Relaxed surfaces of AgZn3 (Pmmn)

Miller indices refer to the conventional cell with roughly a = 5.6 Å, b = 4.4 Å, c = 4.8 Å. A slab's termination, or an adsorbate's site, needn't be the most stable one. Unless it was free, the lattice is the bulk crystal's, which may come from another functional.

A (001) slab (6 Ag and 18 Zn atoms), relaxed in r2SCAN:
24
Lattice="4.3826 0 0 0 5.5728 0 0 0 27.406" pbc="T T F"
Ag 1.096 4.18 7.386
Zn 1.096 1.393 7.485
Zn 3.287 0.033 7.89
Zn 3.287 2.753 7.89
Zn 1.096 2.813 9.758
Zn 1.096 5.546 9.758
Ag 3.287 1.393 10.443
Zn 3.287 4.18 10.392
Ag 1.096 4.18 12.138
Zn 1.096 1.393 12.198
Zn 3.287 0.015 12.869
Zn 3.287 2.771 12.869
Zn 1.096 2.801 14.537
Zn 1.096 5.558 14.537
Zn 3.287 4.18 15.208
Ag 3.287 1.393 15.268
Zn 1.096 1.393 17.014
Ag 1.096 4.18 16.963
Zn 3.287 0.027 17.648
Zn 3.287 2.76 17.648
Zn 1.096 2.82 19.516
Zn 1.096 5.539 19.516
Zn 3.287 4.18 19.921
Ag 3.287 1.393 20.02

A (001) slab (6 Ag and 18 Zn atoms), relaxed in r2SCAN:
24
Lattice="4.3826 0 0 0 5.5728 0 0 0 27.36" pbc="T T F"
Zn 1.096 2.81 7.416
Zn 1.096 5.549 7.416
Zn 3.287 4.18 7.732
Ag 3.287 1.393 7.935
Zn 1.096 1.393 9.777
Ag 1.096 4.18 9.816
Zn 3.287 0.018 10.417
Zn 3.287 2.768 10.417
Zn 1.096 0.001 12.139
Zn 1.096 2.786 12.139
Zn 3.287 4.18 12.792
Ag 3.287 1.393 12.856
Ag 1.096 4.18 14.504
Zn 1.096 1.393 14.568
Zn 3.287 2.787 15.221
Zn 3.287 5.572 15.221
Zn 1.096 2.804 16.943
Zn 1.096 5.555 16.943
Ag 3.287 1.393 17.544
Zn 3.287 4.18 17.583
Ag 1.096 4.18 19.425
Zn 1.096 1.393 19.628
Zn 3.287 0.024 19.944
Zn 3.287 2.763 19.944

A (201) slab (10 Ag and 30 Zn atoms), relaxed in r2SCAN:
40
Lattice="4.3826 0 0 0 11.1728 0 0 0 24.9296" pbc="T T F"
Zn 3.287 0.645 7.388
Zn 3.287 3.497 7.438
Ag 3.287 6.299 7.42
Zn 3.287 9.118 7.439
Zn 1.096 10.462 7.722
Zn 1.096 4.853 7.832
Zn 1.096 7.777 7.82
Ag 1.096 2.036 7.906
Zn 3.287 7.717 9.729
Zn 3.287 2.115 9.764
Zn 3.287 4.863 9.752
Ag 3.287 10.506 9.874
Zn 1.096 3.513 10.338
Ag 1.096 6.283 10.34
Zn 1.096 9.043 10.346
Zn 1.096 0.777 10.397
Zn 3.287 6.33 12.113
Zn 3.287 0.751 12.176
Ag 3.287 3.544 12.198
Zn 3.287 9.02 12.154
Ag 1.096 10.463 12.731
Zn 1.096 2.083 12.754
Zn 1.096 4.987 12.776
Zn 1.096 7.677 12.816
Zn 3.287 2.057 14.533
Zn 3.287 4.963 14.584
Ag 3.287 7.724 14.59
Zn 3.287 10.494 14.591
Ag 1.096 3.501 15.055
Zn 1.096 0.718 15.166
Zn 1.096 6.289 15.2
Zn 1.096 9.144 15.178
Ag 3.287 0.797 17.024
Zn 3.287 6.23 17.11
Zn 3.287 9.153 17.098
Zn 3.287 3.545 17.207
Zn 1.096 2.189 17.542
Zn 1.096 4.889 17.49
Ag 1.096 7.707 17.51
Zn 1.096 10.51 17.491

A (010) slab (6 Ag and 18 Zn atoms), relaxed in r2SCAN:
24
Lattice="4.8419 0 0 0 5.5728 0 0 0 25.3565" pbc="T T F"
Zn 4.058 0.025 7.044
Zn 4.058 2.761 7.044
Zn 1.584 1.393 7.056
Ag 1.655 4.18 7.109
Zn 0.771 0.027 9.326
Zn 0.771 2.759 9.326
Zn 3.317 4.18 9.313
Ag 3.163 1.393 9.403
Ag 1.669 4.18 11.532
Zn 1.547 1.393 11.593
Zn 4.061 2.793 11.583
Zn 4.061 5.566 11.583
Zn 0.781 0.007 13.773
Ag 3.173 1.393 13.825
Zn 0.781 2.78 13.773
Zn 3.295 4.18 13.763
Zn 1.525 1.393 16.043
Zn 4.071 2.813 16.03
Ag 1.679 4.18 15.953
Zn 4.071 5.546 16.03
Ag 3.187 1.393 18.247
Zn 0.784 2.811 18.313
Zn 3.258 4.18 18.3
Zn 0.784 5.548 18.313

A (100) slab (12 Ag and 36 Zn atoms), relaxed in r2SCAN:
48
Lattice="4.3826 0 0 0 9.6838 0 0 0 31.1185" pbc="T T F"
Ag 3.287 1.737 7.422
Zn 1.096 3.164 7.445
Zn 3.287 4.31 8.119
Zn 1.096 0.69 8.46
Zn 1.096 5.483 8.688
Zn 3.287 8.998 8.698
Zn 3.287 6.416 9.7
Ag 1.096 7.97 9.817
Zn 3.287 1.631 10.098
Ag 1.096 3.102 10.226
Zn 1.096 0.646 11.307
Zn 3.287 4.148 11.338
Zn 1.096 5.673 11.358
Zn 3.287 8.841 11.383
Zn 1.096 8.095 12.742
Ag 3.287 1.694 12.801
Ag 3.287 6.494 12.755
Zn 1.096 3.32 12.859
Zn 3.287 8.892 14.146
Zn 1.096 0.743 14.164
Zn 3.287 4.098 14.193
Zn 1.096 5.645 14.179
Zn 3.287 1.562 15.547
Ag 1.096 3.164 15.564
Zn 3.287 6.404 15.572
Ag 1.096 8.005 15.554
Zn 1.096 0.803 16.94
Zn 3.287 8.94 16.926
Zn 3.287 4.05 16.972
Zn 1.096 5.585 16.955
Ag 3.287 6.535 18.318
Zn 1.096 8.162 18.259
Ag 3.287 1.652 18.364
Zn 1.096 3.253 18.377
Zn 3.287 3.999 19.736
Zn 1.096 0.831 19.76
Zn 1.096 5.488 19.811
Zn 3.287 8.99 19.78
Ag 1.096 7.944 20.893
Zn 3.287 6.473 21.021
Ag 1.096 3.128 21.301
Zn 3.287 1.575 21.418
Zn 1.096 0.641 22.43
Zn 3.287 4.156 22.421
Zn 1.096 5.532 22.658
Zn 3.287 9.152 22.999
Ag 3.287 6.578 23.696
Zn 1.096 8.006 23.674
